Relaxed structures: TiN(001) on LiYF4(112) (scheelite structure)

The metal film is strained to fit the substrate, and the learned potential PET-MAD placed it. DFT then relaxed the substrate's upper half and the film's two nearest planes, with the rest of the film rigid.

The substrate's slab alone (72 F, 18 Li and 18 Y atoms), relaxed in r2SCAN+rVV10:
108
Lattice="-7.2613 6.4623 0 -7.2613 -12.9246 0 0 0 27.7518" pbc="T T F"
F -8.459 -5.653 5.5
F -8.459 0.809 5.5
F -1.198 0.809 5.5
F -10.982 -7.757 5.834
F -10.982 -1.295 5.834
F -3.721 -1.295 5.834
F -12.896 -5.433 5.938
F -5.635 -5.433 5.938
F -5.635 1.029 5.938
F -7.106 -8.415 6.214
F -7.106 -1.952 6.214
F -7.106 4.51 6.214
Li -12.624 -7.232 6.499
Li -5.363 -7.232 6.499
Li -5.363 -0.77 6.499
Y -7.234 -10.68 6.705
F -9.295 -9.696 6.669
Y -9.093 -7.395 6.69
Li -10.995 -4.193 6.659
Y -7.234 -4.217 6.705
Li -3.734 -4.193 6.659
F -9.295 -3.234 6.669
F -2.033 -3.234 6.669
Y -9.093 -0.933 6.69
Y -1.832 -0.933 6.69
Y -7.234 2.245 6.705
Li -3.734 2.269 6.659
F -12.498 -3.502 7.533
F -5.236 -3.502 7.533
F -5.236 2.961 7.533
F -10.359 -5.683 7.56
F -10.359 0.779 7.56
F -3.098 0.779 7.56
F -7.612 -12.516 7.891
F -7.612 -6.054 7.891
F -7.612 0.409 7.891
F -12.287 -7.472 8.483
F -5.026 -7.472 8.483
F -5.026 -1.01 8.483
F -7.491 -9.855 8.804
F -9.491 -7.755 8.842
F -7.491 -3.393 8.804
F -9.491 -1.293 8.842
F -2.23 -1.293 8.842
F -7.491 3.07 8.804
F -10.683 -3.844 9.544
F -3.422 -3.844 9.544
F -3.422 2.619 9.544
Li -7.261 -12.582 9.683
Li -9.077 -9.351 9.683
Y -5.446 -9.351 9.683
Y -10.892 -6.119 9.683
Li -7.261 -6.119 9.683
Y -3.631 -6.119 9.683
Li -9.077 -2.888 9.683
Y -5.446 -2.888 9.683
Li -1.815 -2.888 9.683
Li -7.261 0.343 9.683
Y -3.631 0.343 9.683
Y -5.446 3.574 9.683
F -12.913 -5.155 9.79
F -5.653 -5.154 9.792
F -5.655 1.309 9.796
F -6.849 -7.715 10.529
F -6.842 -1.246 10.528
F -6.849 5.209 10.525
F -8.848 -5.621 10.567
F -8.848 0.841 10.57
F -1.59 0.843 10.567
F -11.315 -7.996 10.886
F -11.314 -1.538 10.886
F -4.051 -1.534 10.885
F -8.74 -9.418 11.48
F -8.711 -2.955 11.472
F -8.735 3.507 11.479
F -5.992 -9.804 11.801
F -11.103 -5.497 11.842
F -3.851 -5.513 11.831
F -5.976 -3.323 11.806
F -3.852 0.964 11.83
F -5.986 3.134 11.809
F -7.058 -12.243 12.694
Y -9.114 -11.256 12.662
Y -7.248 -8.081 12.678
F -7.034 -5.777 12.709
Li -12.635 -4.851 12.717
Y -9.094 -4.789 12.665
Li -5.33 -4.791 12.739
Y -7.245 -1.61 12.674
F -7.052 0.696 12.711
Li -5.353 1.636 12.713
Y -9.119 1.665 12.664
Y -7.248 4.844 12.672
Li -10.969 -8.242 12.87
Li -10.973 -1.781 12.878
Li -3.721 -1.787 12.871
F -1.98 -0.603 13.147
F -9.231 -7.059 13.153
F -9.238 -0.599 13.155
F -10.669 -3.561 13.443
F -3.494 -3.609 13.433
F -3.449 2.877 13.443
F -12.62 -7.7 13.525
F -5.36 -7.74 13.543
F -5.357 -1.24 13.53
F -7.883 -9.824 13.868
F -7.857 -3.357 13.866
F -7.919 3.118 13.877

The substrate's slab alone (72 F, 18 Li and 18 Y atoms), relaxed in r2SCAN+rVV10:
108
Lattice="-7.2613 6.4623 0 -7.2613 -12.9246 0 0 0 27.7518" pbc="T T F"
F -8.459 -5.653 5.5
F -8.459 0.809 5.5
F -1.198 0.809 5.5
F -10.982 -7.757 5.834
F -10.982 -1.295 5.834
F -3.721 -1.295 5.834
F -12.896 -5.433 5.938
F -5.635 -5.433 5.938
F -5.635 1.029 5.938
F -7.106 -8.415 6.214
F -7.106 -1.952 6.214
F -7.106 4.51 6.214
Li -12.624 -7.232 6.499
Li -5.363 -7.232 6.499
Li -5.363 -0.77 6.499
Y -7.234 -10.68 6.705
F -9.295 -9.696 6.669
Y -9.093 -7.395 6.69
Li -10.995 -4.193 6.659
Y -7.234 -4.217 6.705
Li -3.734 -4.193 6.659
F -9.295 -3.234 6.669
F -2.033 -3.234 6.669
Y -9.093 -0.933 6.69
Y -1.832 -0.933 6.69
Y -7.234 2.245 6.705
Li -3.734 2.269 6.659
F -12.498 -3.502 7.533
F -5.236 -3.502 7.533
F -5.236 2.961 7.533
F -10.359 -5.683 7.56
F -10.359 0.779 7.56
F -3.098 0.779 7.56
F -7.612 -12.516 7.891
F -7.612 -6.054 7.891
F -7.612 0.409 7.891
F -12.287 -7.472 8.483
F -5.026 -7.472 8.483
F -5.026 -1.01 8.483
F -7.491 -9.855 8.804
F -9.491 -7.755 8.842
F -7.491 -3.393 8.804
F -9.491 -1.293 8.842
F -2.23 -1.293 8.842
F -7.491 3.07 8.804
F -10.683 -3.844 9.544
F -3.422 -3.844 9.544
F -3.422 2.619 9.544
Li -7.261 -12.582 9.683
Li -9.077 -9.351 9.683
Y -5.446 -9.351 9.683
Y -10.892 -6.119 9.683
Li -7.261 -6.119 9.683
Y -3.631 -6.119 9.683
Li -9.077 -2.888 9.683
Y -5.446 -2.888 9.683
Li -1.815 -2.888 9.683
Li -7.261 0.343 9.683
Y -3.631 0.343 9.683
Y -5.446 3.574 9.683
F -12.916 -5.164 9.822
F -5.655 -5.164 9.822
F -5.655 1.298 9.822
F -6.851 -7.717 10.524
F -6.85 -1.254 10.524
F -6.851 5.208 10.524
F -8.849 -5.618 10.564
F -8.849 0.845 10.564
F -1.588 0.845 10.564
F -11.314 -7.998 10.885
F -11.314 -1.536 10.885
F -4.053 -1.536 10.885
F -8.731 -9.419 11.475
F -8.731 -2.957 11.475
F -8.731 3.505 11.475
F -5.983 -9.789 11.805
F -11.105 -5.508 11.833
F -3.844 -5.508 11.833
F -5.983 -3.327 11.805
F -3.844 0.954 11.833
F -5.983 3.136 11.805
F -7.048 -12.238 12.698
Y -9.108 -11.256 12.662
Y -7.251 -8.078 12.675
F -7.048 -5.776 12.698
Li -12.607 -4.816 12.708
Y -9.108 -4.794 12.662
Li -5.346 -4.816 12.708
Y -7.251 -1.615 12.675
F -7.048 0.686 12.698
Li -5.346 1.647 12.708
Y -9.108 1.669 12.662
Y -7.251 4.847 12.675
Li -10.983 -8.241 12.865
Li -10.983 -1.779 12.865
Li -3.722 -1.779 12.865
F -9.238 -7.059 13.152
F -9.238 -0.597 13.152
F -1.977 -0.597 13.152
F -10.711 -3.58 13.43
F -3.449 -3.58 13.43
F -3.449 2.882 13.43
F -12.625 -7.718 13.534
F -5.363 -7.718 13.534
F -5.363 -1.256 13.534
F -7.884 -9.819 13.866
F -7.884 -3.357 13.866
F -7.884 3.106 13.866

The strained film alone (64 N and 64 Ti atoms), relaxed in r2SCAN+rVV10:
128
Lattice="-7.2613 6.4623 0 -7.2613 -12.9246 0 0 0 27.7518" pbc="T T F"
N -7.477 -12.324 15.973
N -6.569 -9.497 15.973
N -9.292 -8.285 15.973
N -12.015 -7.074 15.973
N -5.661 -6.67 15.973
N -8.384 -5.458 15.973
N -11.107 -4.246 15.973
N -4.754 -3.843 15.973
N -7.477 -2.631 15.973
N -10.2 -1.419 15.973
N -3.846 -1.015 15.973
N -6.569 0.196 15.973
N -9.292 1.408 15.973
N -2.938 1.812 15.973
N -5.661 3.024 15.973
N -8.384 4.235 15.973
Ti -8.384 -10.305 16.141
Ti -11.107 -9.093 16.141
Ti -7.476 -7.478 16.141
Ti -10.199 -6.266 16.141
Ti -3.846 -5.862 16.141
Ti -12.922 -5.055 16.141
Ti -6.569 -4.651 16.141
Ti -9.292 -3.439 16.141
Ti -2.938 -3.035 16.141
Ti -12.015 -2.227 16.141
Ti -5.661 -1.823 16.141
Ti -8.384 -0.612 16.141
Ti -2.03 -0.208 16.141
Ti -4.753 1.004 16.141
Ti -7.476 2.216 16.141
Ti -6.569 5.043 16.141
N -8.384 -10.305 18.144
N -11.107 -9.094 18.144
N -7.477 -7.478 18.144
N -10.199 -6.266 18.144
N -3.846 -5.862 18.144
N -12.922 -5.055 18.144
N -6.569 -4.651 18.144
N -9.292 -3.439 18.144
N -2.938 -3.035 18.144
N -12.015 -2.227 18.144
N -5.661 -1.824 18.144
N -8.384 -0.612 18.144
N -2.031 -0.208 18.144
N -4.754 1.004 18.144
N -7.477 2.216 18.144
N -6.569 5.043 18.144
Ti -7.477 -12.324 18.157
Ti -6.569 -9.497 18.157
Ti -9.292 -8.285 18.157
Ti -12.015 -7.074 18.157
Ti -5.661 -6.67 18.157
Ti -8.384 -5.458 18.157
Ti -11.107 -4.246 18.157
Ti -4.754 -3.842 18.157
Ti -7.477 -2.631 18.157
Ti -10.2 -1.419 18.157
Ti -3.846 -1.015 18.157
Ti -6.569 0.196 18.157
Ti -9.292 1.408 18.157
Ti -2.938 1.812 18.157
Ti -5.661 3.024 18.157
Ti -8.384 4.235 18.157
N -7.477 -12.325 20.283
Ti -8.384 -10.306 20.283
N -6.569 -9.498 20.283
Ti -11.107 -9.094 20.283
N -9.292 -8.286 20.283
Ti -7.477 -7.478 20.283
N -12.015 -7.074 20.283
N -5.661 -6.671 20.283
Ti -10.199 -6.267 20.283
Ti -3.846 -5.863 20.283
N -8.384 -5.459 20.283
Ti -12.922 -5.055 20.283
Ti -6.569 -4.651 20.283
N -11.107 -4.247 20.283
N -4.754 -3.843 20.283
Ti -9.292 -3.439 20.283
Ti -2.938 -3.036 20.283
N -7.477 -2.632 20.283
Ti -12.015 -2.228 20.283
Ti -5.661 -1.824 20.283
N -10.2 -1.42 20.283
N -3.846 -1.016 20.283
Ti -8.384 -0.612 20.283
Ti -2.031 -0.208 20.283
N -6.569 0.196 20.283
Ti -4.754 1.003 20.283
N -9.292 1.407 20.283
N -2.938 1.811 20.283
Ti -7.477 2.215 20.283
N -5.661 3.023 20.283
N -8.384 4.235 20.283
Ti -6.569 5.042 20.283
Ti -7.476 -12.325 22.396
N -8.384 -10.306 22.396
Ti -6.569 -9.498 22.396
N -11.107 -9.094 22.396
Ti -9.292 -8.286 22.396
N -7.477 -7.478 22.396
Ti -12.015 -7.075 22.396
Ti -5.661 -6.671 22.396
N -10.199 -6.267 22.396
N -3.846 -5.863 22.396
Ti -8.384 -5.459 22.396
N -12.922 -5.055 22.396
N -6.569 -4.651 22.396
Ti -11.107 -4.247 22.396
Ti -4.754 -3.843 22.396
N -9.292 -3.439 22.396
N -2.938 -3.036 22.396
Ti -7.477 -2.632 22.396
N -12.015 -2.228 22.396
N -5.661 -1.824 22.396
Ti -10.2 -1.42 22.396
Ti -3.846 -1.016 22.396
N -8.384 -0.612 22.396
N -2.031 -0.208 22.396
Ti -6.569 0.196 22.396
N -4.754 1.003 22.396
Ti -9.292 1.407 22.396
Ti -2.938 1.811 22.396
N -7.477 2.215 22.396
Ti -5.661 3.023 22.396
Ti -8.384 4.235 22.396
N -6.569 5.042 22.396
